Relaxed structures: Ca2Ag7AuP4

Biaxial strain was applied to Ca2Ag7AuP4 in the (001) plane. Positive strain is tensile. Indices refer to the conventional cell of the ordered crystal (Pm). On the tetragonal axes of the simpler crystal in which Au and Ag aren't told apart, (001) is of the type {100}. The atoms and the rest of the lattice relaxed, so that the only stress is the imposed one.

Ca2Ag7AuP4 (Pm), -2.4% biaxial strain in the (001) plane, relaxed in r2SCAN (VASP):
{"group": "Pm", "cell": {"a": 7.693, "b": 4.06, "c": 8.173, "beta": 90.35}, "sites": [["Ag", "1a", 0.173, 0, 0.4203], ["Ag", "1a", 0.4152, 0, 0.1672], ["Ag", "1a", 0.8382, 0, 0.5763], ["Ag", "1b", 0.082, 0.5, 0.673], ["Ag", "1b", 0.3328, 0.5, 0.921], ["Ag", "1b", 0.6671, 0.5, 0.0842], ["Ag", "1b", 0.9179, 0.5, 0.332], ["Au", "1a", 0.5822, 0, 0.8142], ["Ca", "1a", 0.9971, 0, 0.0043], ["Ca", "1b", 0.5017, 0.5, 0.4987], ["P", "1a", 0.2813, 0, 0.7147], ["P", "1a", 0.7153, 0, 0.2893], ["P", "1b", 0.2157, 0.5, 0.2116], ["P", "1b", 0.7805, 0.5, 0.7932]]}

Ca2Ag7AuP4 (Pm), -2.4% biaxial strain in the (001) plane, relaxed in PBEsol (VASP):
{"group": "Pm", "cell": {"a": 7.62, "b": 3.989, "c": 8.078, "beta": 90.3}, "sites": [["Ag", "1a", 0.1727, 0, 0.4199], ["Ag", "1a", 0.4154, 0, 0.1668], ["Ag", "1a", 0.8354, 0, 0.5771], ["Ag", "1b", 0.0826, 0.5, 0.6707], ["Ag", "1b", 0.3311, 0.5, 0.9205], ["Ag", "1b", 0.6679, 0.5, 0.0835], ["Ag", "1b", 0.9176, 0.5, 0.332], ["Au", "1a", 0.5831, 0, 0.8202], ["Ca", "1a", 0.9979, 0, 0.0036], ["Ca", "1b", 0.5012, 0.5, 0.4985], ["P", "1a", 0.2819, 0, 0.7147], ["P", "1a", 0.7155, 0, 0.2882], ["P", "1b", 0.2157, 0.5, 0.2127], ["P", "1b", 0.7821, 0.5, 0.7914]]}

Ca2Ag7AuP4 (Pm), -1.2% biaxial strain in the (001) plane, relaxed in r2SCAN (VASP):
{"group": "Pm", "cell": {"a": 7.788, "b": 4.11, "c": 8.072, "beta": 90.35}, "sites": [["Ag", "1a", 0.1735, 0, 0.4211], ["Ag", "1a", 0.4177, 0, 0.1678], ["Ag", "1a", 0.8383, 0, 0.5765], ["Ag", "1b", 0.0801, 0.5, 0.674], ["Ag", "1b", 0.3324, 0.5, 0.922], ["Ag", "1b", 0.6677, 0.5, 0.0833], ["Ag", "1b", 0.9199, 0.5, 0.3312], ["Au", "1a", 0.5785, 0, 0.8119], ["Ca", "1a", 0.9974, 0, 0.0043], ["Ca", "1b", 0.5023, 0.5, 0.4983], ["P", "1a", 0.2781, 0, 0.7191], ["P", "1a", 0.7183, 0, 0.2856], ["P", "1b", 0.2185, 0.5, 0.216], ["P", "1b", 0.7774, 0.5, 0.789]]}

Ca2Ag7AuP4 (Pm), -1.2% biaxial strain in the (001) plane, relaxed in PBEsol (VASP):
{"group": "Pm", "cell": {"a": 7.714, "b": 4.038, "c": 7.974, "beta": 90.28}, "sites": [["Ag", "1a", 0.1726, 0, 0.4203], ["Ag", "1a", 0.4173, 0, 0.1673], ["Ag", "1a", 0.836, 0, 0.5774], ["Ag", "1b", 0.081, 0.5, 0.6715], ["Ag", "1b", 0.3313, 0.5, 0.921], ["Ag", "1b", 0.6679, 0.5, 0.0831], ["Ag", "1b", 0.9191, 0.5, 0.3314], ["Au", "1a", 0.5804, 0, 0.8186], ["Ca", "1a", 0.998, 0, 0.0033], ["Ca", "1b", 0.5017, 0.5, 0.4986], ["P", "1a", 0.2793, 0, 0.7184], ["P", "1a", 0.7179, 0, 0.285], ["P", "1b", 0.2181, 0.5, 0.2163], ["P", "1b", 0.7793, 0.5, 0.7877]]}

Ca2Ag7AuP4 (Pm), +1.2% biaxial strain in the (001) plane, relaxed in r2SCAN (VASP):
{"group": "Pm", "cell": {"a": 7.89, "b": 4.21, "c": 7.977, "beta": 90.37}, "sites": [["Ag", "1a", 0.1674, 0, 0.4212], ["Ag", "1a", 0.4219, 0, 0.1746], ["Ag", "1a", 0.5777, 0, 0.838], ["Ag", "1b", 0.082, 0.5, 0.6689], ["Ag", "1b", 0.3312, 0.5, 0.9221], ["Ag", "1b", 0.6748, 0.5, 0.078], ["Ag", "1b", 0.9233, 0.5, 0.3313], ["Au", "1a", 0.8082, 0, 0.5724], ["Ca", "1a", 0.0051, 0, 0.9979], ["Ca", "1b", 0.497, 0.5, 0.5039], ["P", "1a", 0.2797, 0, 0.7208], ["P", "1a", 0.7264, 0, 0.2751], ["P", "1b", 0.2233, 0.5, 0.2207], ["P", "1b", 0.782, 0.5, 0.7752]]}

Ca2Ag7AuP4 (Pm), +1.2% biaxial strain in the (001) plane, relaxed in PBEsol (VASP):
{"group": "Pm", "cell": {"a": 7.79, "b": 4.136, "c": 7.901, "beta": 90.23}, "sites": [["Ag", "1a", 0.168, 0, 0.4208], ["Ag", "1a", 0.4209, 0, 0.1725], ["Ag", "1a", 0.5781, 0, 0.8367], ["Ag", "1b", 0.0822, 0.5, 0.6681], ["Ag", "1b", 0.3305, 0.5, 0.9216], ["Ag", "1b", 0.6729, 0.5, 0.0786], ["Ag", "1b", 0.9218, 0.5, 0.3314], ["Au", "1a", 0.8158, 0, 0.5756], ["Ca", "1a", 0.0032, 0, 0.9984], ["Ca", "1b", 0.4985, 0.5, 0.5024], ["P", "1a", 0.2788, 0, 0.7213], ["P", "1a", 0.7254, 0, 0.2761], ["P", "1b", 0.2233, 0.5, 0.2211], ["P", "1b", 0.7806, 0.5, 0.7756]]}

Ca2Ag7AuP4 (Pm), +2.4% biaxial strain in the (001) plane, relaxed in r2SCAN (VASP):
{"group": "Pm", "cell": {"a": 7.803, "b": 4.26, "c": 8.071, "beta": 90.36}, "sites": [["Ag", "1a", 0.1666, 0, 0.4223], ["Ag", "1a", 0.4221, 0, 0.1753], ["Ag", "1a", 0.5786, 0, 0.8374], ["Ag", "1b", 0.0813, 0.5, 0.6695], ["Ag", "1b", 0.3316, 0.5, 0.9221], ["Ag", "1b", 0.6741, 0.5, 0.078], ["Ag", "1b", 0.924, 0.5, 0.3302], ["Au", "1a", 0.8071, 0, 0.5701], ["Ca", "1a", 0.0054, 0, 0.9979], ["Ca", "1b", 0.4965, 0.5, 0.5048], ["P", "1a", 0.2771, 0, 0.7205], ["P", "1a", 0.7298, 0, 0.2754], ["P", "1b", 0.2268, 0.5, 0.22], ["P", "1b", 0.7789, 0.5, 0.7764]]}

Ca2Ag7AuP4 (Pm), +2.4% biaxial strain in the (001) plane, relaxed in PBEsol (VASP):
{"group": "Pm", "cell": {"a": 7.7, "b": 4.185, "c": 7.995, "beta": 90.2}, "sites": [["Ag", "1a", 0.1678, 0, 0.4217], ["Ag", "1a", 0.4211, 0, 0.1726], ["Ag", "1a", 0.5787, 0, 0.837], ["Ag", "1b", 0.0818, 0.5, 0.6683], ["Ag", "1b", 0.3305, 0.5, 0.922], ["Ag", "1b", 0.6728, 0.5, 0.0781], ["Ag", "1b", 0.922, 0.5, 0.3311], ["Au", "1a", 0.8147, 0, 0.574], ["Ca", "1a", 0.0035, 0, 0.9984], ["Ca", "1b", 0.4983, 0.5, 0.5028], ["P", "1a", 0.2761, 0, 0.7213], ["P", "1a", 0.7287, 0, 0.2761], ["P", "1b", 0.2266, 0.5, 0.221], ["P", "1b", 0.7774, 0.5, 0.7756]]}

Ca2Ag7AuP4 (Pm), +2.4% biaxial strain in the (001) plane, other dimensions held, relaxed in r2SCAN (VASP):
{"group": "Pm", "cell": {"a": 7.979, "b": 4.26, "c": 8.071, "beta": 90.38}, "sites": [["Ag", "1a", 0.1686, 0, 0.423], ["Ag", "1a", 0.4242, 0, 0.1764], ["Ag", "1a", 0.5761, 0, 0.8364], ["Ag", "1b", 0.0804, 0.5, 0.6712], ["Ag", "1b", 0.3306, 0.5, 0.9241], ["Ag", "1b", 0.677, 0.5, 0.0757], ["Ag", "1b", 0.9255, 0.5, 0.33], ["Au", "1a", 0.803, 0, 0.5685], ["Ca", "1a", 0.0062, 0, 0.9984], ["Ca", "1b", 0.4957, 0.5, 0.5054], ["P", "1a", 0.2779, 0, 0.7225], ["P", "1a", 0.7287, 0, 0.2731], ["P", "1b", 0.2255, 0.5, 0.2225], ["P", "1b", 0.7806, 0.5, 0.7728]]}

Ca2Ag7AuP4 (Pm), +2.4% biaxial strain in the (001) plane, other dimensions held, relaxed in PBEsol (VASP):
{"group": "Pm", "cell": {"a": 7.879, "b": 4.185, "c": 7.995, "beta": 90.27}, "sites": [["Ag", "1a", 0.1687, 0, 0.4225], ["Ag", "1a", 0.4228, 0, 0.1739], ["Ag", "1a", 0.5766, 0, 0.8354], ["Ag", "1b", 0.0807, 0.5, 0.6697], ["Ag", "1b", 0.3298, 0.5, 0.9234], ["Ag", "1b", 0.6745, 0.5, 0.0765], ["Ag", "1b", 0.9235, 0.5, 0.3305], ["Au", "1a", 0.8124, 0, 0.5728], ["Ca", "1a", 0.004, 0, 0.9987], ["Ca", "1b", 0.4978, 0.5, 0.5032], ["P", "1a", 0.2768, 0, 0.7232], ["P", "1a", 0.7278, 0, 0.2743], ["P", "1b", 0.2255, 0.5, 0.223], ["P", "1b", 0.7791, 0.5, 0.773]]}
